Relaxed structures: R-3m Cs2O(0001) on Fm-3m LiH(100)

5 cells of Cs2O(0001) on 9 of LiH(100), with [1-210] along [001]; the film is strained by −0.2% and −3.9% in the plane and +2.6% along its normal. The learned potential PET-MAD placed the film on the substrate, for up to three pairs of terminations. DFT then relaxed up to 6 Å on each side of the interface, with the rest of the substrate held and the rest of the film rigid, and the same atoms of each slab alone.

The interface (30 Cs, 81 H, 81 Li and 15 O atoms), relaxed in r2SCAN+rVV10:
207
Lattice="2.822 2.822 0 -14.1102 11.2882 0 0 0 50.4" pbc="T T F"
H -1.411 1.412 7.562
H 1.411 1.412 7.562
Li -2.823 2.821 7.625
Li -0.001 2.821 7.625
Li 2.821 2.821 7.625
H -4.233 4.234 7.562
H -1.411 4.234 7.562
Li -5.645 5.643 7.625
Li -2.823 5.643 7.625
H -7.055 7.056 7.562
H -4.233 7.056 7.562
Li -8.467 8.465 7.625
Li -5.645 8.465 7.625
H -9.877 9.878 7.562
H -7.055 9.878 7.562
Li -11.289 11.287 7.625
Li -8.467 11.287 7.625
H -9.877 12.7 7.562
H 0.001 0.001 9.549
Li -1.413 1.412 9.545
Li 1.409 1.412 9.545
H -2.821 2.823 9.549
H 0.001 2.823 9.549
Li -4.235 4.234 9.545
Li -1.413 4.234 9.545
H -5.643 5.645 9.549
H -2.821 5.645 9.549
Li -7.057 7.056 9.545
Li -4.235 7.056 9.545
H -8.465 8.467 9.549
H -5.643 8.467 9.549
Li -9.879 9.878 9.545
Li -7.057 9.878 9.545
H -11.287 11.289 9.549
H -8.465 11.289 9.549
Li -9.879 12.7 9.545
Li 0 0 11.527
H -1.411 1.411 11.527
H 1.411 1.411 11.527
Li -2.822 2.822 11.527
Li 0 2.822 11.527
H -4.233 4.233 11.527
H -1.411 4.233 11.527
Li -5.644 5.644 11.527
Li -2.822 5.644 11.527
H -7.055 7.055 11.527
H -4.233 7.055 11.527
Li -8.466 8.466 11.527
Li -5.644 8.466 11.527
H -9.877 9.877 11.527
H -7.055 9.877 11.527
Li -11.288 11.288 11.527
Li -8.466 11.288 11.527
H -9.877 12.699 11.527
H 0 0 13.522
Li -1.411 1.411 13.522
Li 1.411 1.411 13.522
H -2.822 2.822 13.522
H 0 2.822 13.522
Li -4.233 4.233 13.522
Li -1.411 4.233 13.522
H -5.644 5.644 13.522
H -2.822 5.644 13.522
Li -7.055 7.055 13.522
Li -4.233 7.055 13.522
H -8.466 8.466 13.522
H -5.644 8.466 13.522
Li -9.877 9.877 13.522
Li -7.055 9.877 13.522
H -11.288 11.288 13.522
H -8.466 11.288 13.522
Li -9.877 12.699 13.522
Li 0 0 15.518
H -1.411 1.411 15.518
H 1.411 1.411 15.518
Li -2.822 2.822 15.518
Li 0 2.822 15.518
H -4.233 4.233 15.518
H -1.411 4.233 15.518
Li -5.644 5.644 15.518
Li -2.822 5.644 15.518
H -7.055 7.055 15.518
H -4.233 7.055 15.518
Li -8.466 8.466 15.518
Li -5.644 8.466 15.518
H -9.877 9.877 15.518
H -7.055 9.877 15.518
Li -11.288 11.288 15.518
Li -8.466 11.288 15.518
H -9.877 12.699 15.518
H 0 0 17.513
Li -1.411 1.411 17.513
Li 1.411 1.411 17.513
H -2.822 2.822 17.513
H 0 2.822 17.513
Li -4.233 4.233 17.513
Li -1.411 4.233 17.513
H -5.644 5.644 17.513
H -2.822 5.644 17.513
Li -7.055 7.055 17.513
Li -4.233 7.055 17.513
H -8.466 8.466 17.513
H -5.644 8.466 17.513
Li -9.877 9.877 17.513
Li -7.055 9.877 17.513
H -11.288 11.288 17.513
H -8.466 11.288 17.513
Li -9.877 12.699 17.513
H -1.41 1.409 19.505
Li -2.821 2.821 19.495
Li 0.001 2.821 19.496
Li 2.823 2.821 19.497
H -4.232 4.232 19.502
H -1.41 4.232 19.503
Li -5.644 5.644 19.495
Li -2.821 5.643 19.494
H -7.055 7.054 19.504
H -4.233 7.054 19.503
Li -8.466 8.466 19.497
Li -5.644 8.465 19.496
H -9.877 9.876 19.506
H -7.055 9.877 19.506
Li -11.288 11.287 19.498
Li -8.466 11.287 19.498
H -12.698 12.697 19.505
H -9.877 12.698 19.507
Li -1.411 1.41 21.485
H -2.82 2.821 21.485
H 0.001 2.82 21.489
Li -4.232 4.233 21.481
Li -1.409 4.231 21.481
H -5.643 5.642 21.485
H -2.82 5.643 21.484
Li -7.054 7.053 21.484
Li -4.231 7.052 21.482
H -8.464 8.465 21.491
H -5.643 8.464 21.486
Li -9.876 9.875 21.487
Li -7.053 9.875 21.487
H -11.287 11.285 21.494
H -8.466 11.287 21.49
Li -12.699 12.696 21.487
Li -9.877 12.697 21.488
H -11.288 14.107 21.49
Li -2.823 2.826 23.426
Li -0.001 2.818 23.436
Li 2.816 2.819 23.431
Li -5.644 5.64 23.431
Li -2.816 5.643 23.427
Li -8.463 8.464 23.44
Li -5.639 8.457 23.426
Li -11.287 11.285 23.444
Li -8.461 11.286 23.429
H -1.411 1.411 23.501
H 1.413 1.411 23.483
H -4.232 4.23 23.485
H -1.414 4.229 23.483
H -7.048 7.052 23.483
H -4.23 7.053 23.488
H -9.879 9.869 23.488
H -7.052 9.873 23.504
H -9.878 12.696 23.512
Cs -0.25 4.484 26.843
Cs -4.198 5.636 26.82
Cs -8.191 6.733 26.839
Cs -9.275 10.708 26.865
Cs -13.237 11.822 26.859
O -0.805 2.25 28.409
O -1.953 6.185 28.376
O -5.915 7.297 28.382
O -9.834 8.455 28.422
O -10.997 12.374 28.419
Cs 1.449 2.808 29.942
Cs -2.522 3.93 29.916
Cs -3.642 7.868 29.91
Cs -7.575 8.997 29.94
Cs -11.55 10.12 29.95
Cs -0.853 2.257 33.423
Cs -1.981 6.208 33.423
Cs -5.932 7.336 33.423
Cs -9.883 8.465 33.423
Cs -11.012 12.416 33.423
O 1.411 2.821 34.976
O -2.54 3.95 34.976
O -3.669 7.901 34.976
O -7.62 9.03 34.976
O -11.571 10.159 34.976
Cs -0.282 4.508 36.526
Cs -4.232 5.637 36.526
Cs -8.183 6.766 36.526
Cs -9.312 10.717 36.526
Cs -13.263 11.846 36.526
Cs 1.415 2.832 40.01
Cs -2.535 3.961 40.01
Cs -3.664 7.912 40.01
Cs -7.615 9.04 40.01
Cs -11.566 10.169 40.01
O -0.281 4.515 41.525
O -4.232 5.644 41.525
O -8.183 6.773 41.525
O -9.311 10.724 41.525
O -13.262 11.853 41.525
Cs -0.844 2.252 43.097
Cs -1.973 6.203 43.097
Cs -5.924 7.331 43.097
Cs -9.874 8.46 43.097
Cs -11.003 12.411 43.097

The strained slab of R-3m Cs2O(0001) alone (30 Cs and 15 O atoms), relaxed in r2SCAN+rVV10:
45
Lattice="2.822 2.822 0 -14.1102 11.2882 0 0 0 30.24" pbc="T T F"
Cs -0.255 4.485 7.012
Cs -4.203 5.617 7.017
Cs -8.152 6.746 7.02
Cs -9.281 10.69 7.012
Cs -13.238 11.823 7.004
O -10.977 12.384 8.547
O -0.817 2.224 8.557
O -1.943 6.178 8.561
O -5.89 7.312 8.566
O -9.848 8.435 8.563
Cs 1.446 2.78 10.096
Cs -2.503 3.913 10.103
Cs -3.629 7.868 10.107
Cs -7.588 8.993 10.107
Cs -11.542 10.124 10.095
Cs -0.854 2.241 13.542
Cs -1.983 6.192 13.542
Cs -5.934 7.321 13.542
Cs -9.885 8.45 13.542
Cs -11.014 12.401 13.542
O 1.409 2.806 15.094
O -2.542 3.935 15.094
O -3.671 7.886 15.094
O -7.622 9.014 15.094
O -11.572 10.143 15.094
Cs -0.283 4.493 16.644
Cs -4.234 5.622 16.644
Cs -8.185 6.75 16.644
Cs -9.314 10.701 16.644
Cs -13.265 11.83 16.644
Cs 1.414 2.816 20.128
Cs -2.537 3.945 20.128
Cs -3.666 7.896 20.128
Cs -7.617 9.025 20.128
Cs -11.568 10.154 20.128
O -0.283 4.5 21.643
O -4.234 5.629 21.643
O -8.184 6.757 21.643
O -9.313 10.708 21.643
O -13.264 11.837 21.643
Cs -0.846 2.236 23.216
Cs -1.975 6.187 23.216
Cs -5.926 7.316 23.216
Cs -9.876 8.445 23.216
Cs -11.005 12.396 23.216
